Relaxed crystal structures

MgBe7Si8P16 (P-4), relaxed in LAK:
{"group": "P-4", "cell": {"a": 7.352, "c": 10.327}, "sites": [["Mg", "1a", 0, 0, 0], ["Be", "1c", 0.5, 0.5, 0], ["Be", "2g", 0, 0.5, 0.5003], ["Be", "4h", 0.2522, 0.2543, 0.2538], ["Si", "1b", 0, 0, 0.5], ["Si", "1d", 0.5, 0.5, 0.5], ["Si", "2g", 0, 0.5, -0.0027], ["Si", "4h", 0.2533, 0.7473, 0.253], ["P", "4h", 0.2634, 0.0059, 0.1385], ["P", "4h", 0.7453, 0.5045, 0.1242], ["P", "4h", 0.5056, 0.7517, 0.3776], ["P", "4h", 0.004, 0.2554, 0.3756]]}

Be15Al2Si15P32 (P-4), relaxed in LAK:
{"group": "P-4", "cell": {"a": 10.331, "c": 10.291}, "sites": [["Al", "1a", 0, 0, 0], ["Al", "1d", 0.5, 0.5, 0.5], ["Be", "1c", 0.5, 0.5, 0], ["Be", "2g", 0, 0.5, -0.0004], ["Be", "4h", 0.2501, 0.25, 0.5018], ["Be", "4h", -0.0014, 0.2536, 0.2528], ["Be", "4h", 0.5024, 0.2502, 0.2495], ["Si", "1b", 0, 0, 0.5], ["Si", "2g", 0, 0.5, 0.4993], ["Si", "4h", 0.2537, 0.2533, -0.0011], ["Si", "4h", 0.2535, -0.0016, 0.2537], ["Si", "4h", 0.2502, 0.503, 0.2504], ["P", "4h", 0.1275, 0.1328, 0.1332], ["P", "4h", 0.6191, 0.1242, 0.124], ["P", "4h", 0.1186, 0.6241, 0.1235], ["P", "4h", 0.6187, 0.6233, 0.126], ["P", "4h", 0.3764, 0.131, 0.376], ["P", "4h", 0.8755, 0.1302, 0.3756], ["P", "4h", 0.3712, 0.6345, 0.3713], ["P", "4h", 0.8743, 0.6293, 0.3753]]}

Be22Al3Si24P47 (P2), relaxed in LAK:
{"group": "P2", "cell": {"a": 10.301, "b": 10.345, "c": 15.514, "beta": 90.02}, "sites": [["Al", "1a", 0, 0.1026, 0], ["Al", "2e", 0.3759, 0.7512, 0.7508], ["Be", "2e", 0.1342, 0.9889, 0.0897], ["Be", "2e", 0.1241, 0.0004, 0.4154], ["Be", "2e", 0.1232, 0.0045, 0.7523], ["Be", "2e", 0.1246, 0.4987, 0.0834], ["Be", "2e", 0.1249, 0.4978, 0.4172], ["Be", "2e", 0.122, 0.498, 0.7476], ["Be", "2e", 0.3731, 0.2509, 0.0832], ["Be", "2e", 0.3739, 0.2499, 0.4162], ["Be", "2e", 0.3776, 0.249, 0.7489], ["Be", "2e", 0.3729, 0.7479, 0.0808], ["Be", "2e", 0.3719, 0.7521, 0.4179], ["Si", "2e", 0.1248, 0.2491, 0.9166], ["Si", "2e", 0.1228, 0.2509, 0.2478], ["Si", "2e", 0.1244, 0.2494, 0.5836], ["Si", "2e", 0.1217, 0.753, 0.9179], ["Si", "2e", 0.1229, 0.748, 0.2509], ["Si", "2e", 0.1218, 0.7484, 0.5816], ["Si", "2e", 0.3729, 0.0051, 0.9179], ["Si", "2e", 0.371, 0.0055, 0.2515], ["Si", "2e", 0.3752, 0.0039, 0.5806], ["Si", "2e", 0.3766, 0.4976, 0.9195], ["Si", "2e", 0.3709, 0.4968, 0.2484], ["Si", "2e", 0.3738, 0.4967, 0.5817], ["P", "1a", 0, 0.62, 0], ["P", "2e", 0.0001, 0.1205, 0.3324], ["P", "2e", 0.0005, 0.6176, 0.3356], ["P", "2e", -0.0025, 0.383, 0.1679], ["P", "2e", 0.0022, 0.8797, 0.1681], ["P", "1b", 0, 0.3792, 0.5], ["P", "1b", 0, 0.8816, 0.5], ["P", "1c", 0.5, 0.1339, 0], ["P", "1c", 0.5, 0.6314, 0], ["P", "2e", 0.4998, 0.1304, 0.3354], ["P", "2e", 0.4918, 0.6227, 0.3382], ["P", "2e", 0.4995, 0.3696, 0.1669], ["P", "2e", 0.4909, 0.8791, 0.1615], ["P", "1d", 0.5, 0.3671, 0.5], ["P", "1d", 0.5, 0.8698, 0.5], ["P", "2e", 0.2504, 0.3752, 0.0027], ["P", "2e", 0.2484, 0.3731, 0.3363], ["P", "2e", 0.2505, 0.3741, 0.67], ["P", "2e", 0.2524, 0.8731, 0.0033], ["P", "2e", 0.2488, 0.8749, 0.3367], ["P", "2e", 0.2423, 0.883, 0.6652], ["P", "2e", 0.2479, 0.1246, 0.1623], ["P", "2e", 0.248, 0.1262, 0.4948], ["P", "2e", 0.2535, 0.1286, 0.8276], ["P", "2e", 0.2489, 0.6253, 0.1631], ["P", "2e", 0.2497, 0.6247, 0.4964], ["P", "2e", 0.2425, 0.6179, 0.8344]]}

Be11Al2Si11P24 (C2), relaxed in LAK:
{"group": "C2", "cell": {"a": 7.318, "b": 10.315, "c": 21.954, "beta": 90.01}, "sites": [["Al", "2a", 0, -0.0037, 0], ["Si", "2a", 0, 0.494, 0], ["P", "4c", 0.258, 0.1312, 0.0016], ["Be", "4c", 0.2475, 0.2472, 0.0866], ["Si", "4c", 0.7526, 0.2468, 0.0869], ["P", "4c", 0.0052, 0.3739, 0.0862], ["P", "4c", 0.4947, 0.368, 0.088], ["Be", "4c", 0.4987, -0.0014, 0.1693], ["Si", "4c", 0.0009, -0.0002, 0.1714], ["P", "4c", 0.7447, 0.1224, 0.1704], ["P", "4c", 0.2547, 0.124, 0.1666], ["Be", "4c", 0.7515, 0.2501, 0.2529], ["Si", "4c", 0.2495, 0.2501, 0.2527], ["P", "4c", 0.5061, 0.3732, 0.2534], ["P", "4c", 0.9951, 0.3753, 0.2495], ["Be", "4c", -0.0009, 0.0008, 0.3343], ["Si", "4c", 0.5006, 0.0017, 0.3354], ["P", "4c", 0.2431, 0.1243, 0.3359], ["P", "4c", 0.7562, 0.1254, 0.3323], ["Be", "4c", 0.254, 0.2544, 0.4176], ["Si", "4c", 0.7446, 0.254, 0.4175], ["P", "4c", 0.0044, 0.3764, 0.4191], ["P", "4c", 0.4944, 0.3763, 0.4116], ["Al", "2b", 0, 0.0047, 0.5], ["Be", "2b", 0, 0.5085, 0.5], ["P", "4c", 0.2617, 0.1324, 0.4984]]}

Be11Al2Si11P24 (P1), no spin, relaxed in LAK:
{"group": "P1", "cell": {"a": 6.322, "b": 6.321, "c": 21.952, "alpha": 90.01, "beta": 89.99, "gamma": 109.27}, "sites": [["Al", "1a", 0.0028, -0.003, 0.0017], ["Si", "1a", 0.5051, 0.4952, 0.001], ["P", "1a", 0.126, 0.3899, 0.0011], ["P", "1a", 0.6099, 0.8743, 0.9991], ["Be", "1a", -0.0013, 0.4959, 0.0859], ["Si", "1a", 0.5035, 0.0014, 0.0883], ["P", "1a", 0.6315, 0.381, 0.0865], ["P", "1a", 0.1248, 0.8622, 0.0891], ["Be", "1a", 0.4918, 0.498, 0.1698], ["Si", "1a", 0.002, 0.0096, 0.1725], ["P", "1a", 0.6211, 0.8699, 0.1715], ["P", "1a", 0.1292, 0.3803, 0.1634], ["Be", "1a", 0.4932, 0.0088, 0.2535], ["Al", "1a", -0.0047, 0.5029, 0.2532], ["P", "1a", 0.1311, 0.8929, 0.255], ["P", "1a", 0.6059, 0.3707, 0.2504], ["Be", "1a", -0.0001, 0.0075, 0.3364], ["Si", "1a", 0.4914, 0.4986, 0.3355], ["P", "1a", 0.1185, 0.3701, 0.3409], ["P", "1a", 0.6282, 0.881, 0.3334], ["Be", "1a", -0.0008, 0.5001, 0.4193], ["Si", "1a", 0.4984, 0.0025, 0.4176], ["P", "1a", 0.6311, 0.382, 0.4201], ["P", "1a", 0.1184, 0.8681, 0.4168], ["Be", "1a", 0.5, 0.5011, 0.5003], ["Si", "1a", -0.0008, 0.0008, 0.5004], ["P", "1a", 0.6194, 0.8704, 0.5027], ["P", "1a", 0.1311, 0.3805, 0.5001], ["Be", "1a", 0.4992, -0.0003, 0.583], ["Si", "1a", 0.0002, 0.5002, 0.5836], ["P", "1a", 0.1302, 0.8801, 0.5855], ["P", "1a", 0.6203, 0.369, 0.582], ["Be", "1a", 0.001, 0.0003, 0.6654], ["Si", "1a", 0.5, 0.4993, 0.666], ["P", "1a", 0.1203, 0.3691, 0.6687], ["P", "1a", 0.6317, 0.8794, 0.6646], ["Be", "1a", 0, 0.4983, 0.7485], ["Si", "1a", 0.5012, -0.0002, 0.7485], ["P", "1a", 0.631, 0.3794, 0.7514], ["P", "1a", 0.1212, 0.8673, 0.7464], ["Be", "1a", 0.5024, 0.4988, 0.832], ["Si", "1a", -0.0004, -0.0005, 0.8294], ["P", "1a", 0.6213, 0.8686, 0.834], ["P", "1a", 0.1328, 0.3782, 0.8297], ["Be", "1a", 0.5054, 0.0004, 0.9146], ["Si", "1a", -0.0001, 0.4945, 0.9136], ["P", "1a", 0.1368, 0.874, 0.9125], ["P", "1a", 0.6203, 0.3694, 0.9142]]}

Be11Al2Si11P24 (P1), relaxed in LAK:
{"group": "P1", "cell": {"a": 6.322, "b": 6.321, "c": 21.952, "alpha": 90.01, "beta": 89.99, "gamma": 109.26}, "sites": [["Al", "1a", 0.0027, -0.003, 0.0017], ["Si", "1a", 0.5051, 0.4953, 0.001], ["P", "1a", 0.126, 0.3898, 0.001], ["P", "1a", 0.6098, 0.8744, 0.9991], ["Be", "1a", -0.0012, 0.496, 0.0858], ["Si", "1a", 0.5036, 0.0014, 0.0883], ["P", "1a", 0.6315, 0.381, 0.0865], ["P", "1a", 0.1249, 0.8623, 0.0891], ["Be", "1a", 0.4918, 0.4982, 0.1698], ["Si", "1a", 0.0022, 0.0098, 0.1725], ["P", "1a", 0.6214, 0.8701, 0.1715], ["P", "1a", 0.1292, 0.3805, 0.1633], ["Be", "1a", 0.4931, 0.009, 0.2534], ["Al", "1a", -0.0048, 0.503, 0.2531], ["P", "1a", 0.1311, 0.8928, 0.255], ["P", "1a", 0.6059, 0.3708, 0.2503], ["Be", "1a", -0.0003, 0.0075, 0.3363], ["Si", "1a", 0.4911, 0.4985, 0.3355], ["P", "1a", 0.1183, 0.3701, 0.3408], ["P", "1a", 0.6282, 0.8809, 0.3334], ["Be", "1a", -0.0008, 0.5001, 0.4192], ["Si", "1a", 0.4984, 0.0025, 0.4176], ["P", "1a", 0.6311, 0.382, 0.42], ["P", "1a", 0.1184, 0.8681, 0.4168], ["Be", "1a", 0.5, 0.5011, 0.5003], ["Si", "1a", -0.0008, 0.0008, 0.5004], ["P", "1a", 0.6193, 0.8705, 0.5026], ["P", "1a", 0.1311, 0.3805, 0.5001], ["Be", "1a", 0.4992, -0.0003, 0.5829], ["Si", "1a", 0.0002, 0.5002, 0.5836], ["P", "1a", 0.1302, 0.8801, 0.5855], ["P", "1a", 0.6203, 0.3691, 0.582], ["Be", "1a", 0.0009, 0.0003, 0.6653], ["Si", "1a", 0.5, 0.4993, 0.666], ["P", "1a", 0.1203, 0.3691, 0.6686], ["P", "1a", 0.6317, 0.8795, 0.6646], ["Be", "1a", 0, 0.4983, 0.7484], ["Si", "1a", 0.5012, -0.0003, 0.7485], ["P", "1a", 0.631, 0.3795, 0.7513], ["P", "1a", 0.1212, 0.8673, 0.7464], ["Be", "1a", 0.5025, 0.4988, 0.832], ["Si", "1a", -0.0003, -0.0006, 0.8294], ["P", "1a", 0.6213, 0.8687, 0.8339], ["P", "1a", 0.1329, 0.3782, 0.8296], ["Be", "1a", 0.5052, 0.0004, 0.9146], ["Si", "1a", -0.0001, 0.4945, 0.9136], ["P", "1a", 0.1367, 0.874, 0.9124], ["P", "1a", 0.6204, 0.3695, 0.9142]]}

Be13Al2Si13P28 (P1), relaxed in LAK:
{"group": "P1", "cell": {"a": 7.311, "b": 6.317, "c": 21.293, "alpha": 84.15, "beta": 80.12, "gamma": 90}, "sites": [["Al", "1a", -0.0008, -0.0013, 0.002], ["Be", "1a", 0.2523, 0.5017, 0.0023], ["Si", "1a", 0.4976, -0.0045, 0.0029], ["Si", "1a", 0.7435, 0.5012, 0.0025], ["P", "1a", 0.9382, 0.9591, 0.1137], ["P", "1a", 0.2006, 0.4625, 0.1067], ["P", "1a", 0.4494, 0.9686, 0.1106], ["P", "1a", 0.6891, 0.4678, 0.1102], ["Be", "1a", 0.4264, 0.2885, 0.1447], ["Be", "1a", 0.6724, 0.7835, 0.147], ["Si", "1a", 0.9262, 0.2901, 0.1472], ["Si", "1a", 0.1803, 0.7816, 0.1476], ["P", "1a", 0.3714, 0.2511, 0.248], ["P", "1a", 0.6291, 0.7482, 0.2505], ["P", "1a", 0.8777, 0.2535, 0.2539], ["P", "1a", 0.1186, 0.7532, 0.2544], ["Be", "1a", 0.8552, 0.5695, 0.2883], ["Be", "1a", 0.1106, 0.0757, 0.2875], ["Si", "1a", 0.3569, 0.571, 0.2885], ["Si", "1a", 0.602, 0.0734, 0.2885], ["P", "1a", 0.7999, 0.5217, 0.3913], ["P", "1a", 0.0683, 0.0355, 0.3907], ["P", "1a", 0.3079, 0.5423, 0.396], ["P", "1a", 0.5406, 0.0423, 0.3945], ["Be", "1a", 0.2864, 0.862, 0.4273], ["Be", "1a", 0.5362, 0.3553, 0.4274], ["Al", "1a", 0.7869, 0.8565, 0.4287], ["Si", "1a", 0.0373, 0.3538, 0.427], ["P", "1a", 0.2277, 0.8174, 0.5343], ["P", "1a", 0.4889, 0.3186, 0.5343], ["P", "1a", 0.7355, 0.8226, 0.5411], ["P", "1a", 0.9762, 0.3238, 0.5366], ["Be", "1a", 0.7145, 0.1409, 0.5711], ["Be", "1a", 0.9638, 0.6419, 0.5712], ["Si", "1a", 0.2151, 0.1433, 0.5698], ["Si", "1a", 0.4664, 0.6444, 0.5711], ["P", "1a", 0.6551, 0.1044, 0.6773], ["P", "1a", 0.9184, 0.6017, 0.6776], ["P", "1a", 0.1655, 0.109, 0.6794], ["P", "1a", 0.4022, 0.6079, 0.6804], ["Be", "1a", 0.1437, 0.4253, 0.7134], ["Be", "1a", 0.3928, 0.9271, 0.7128], ["Si", "1a", 0.6432, 0.4299, 0.7128], ["Si", "1a", 0.8936, 0.9286, 0.7126], ["P", "1a", 0.0841, 0.3868, 0.8195], ["P", "1a", 0.3463, 0.8885, 0.8197], ["P", "1a", 0.5948, 0.3976, 0.8219], ["P", "1a", 0.8327, 0.8953, 0.8222], ["Be", "1a", 0.5722, 0.7139, 0.8566], ["Be", "1a", 0.8203, 0.214, 0.8547], ["Si", "1a", 0.072, 0.7134, 0.8543], ["Si", "1a", 0.3246, 0.2154, 0.8545], ["P", "1a", 0.5125, 0.6778, 0.9629], ["P", "1a", 0.7604, 0.1843, 0.961], ["P", "1a", 0.0227, 0.6626, 0.9635], ["P", "1a", 0.2762, 0.1915, 0.9639]]}
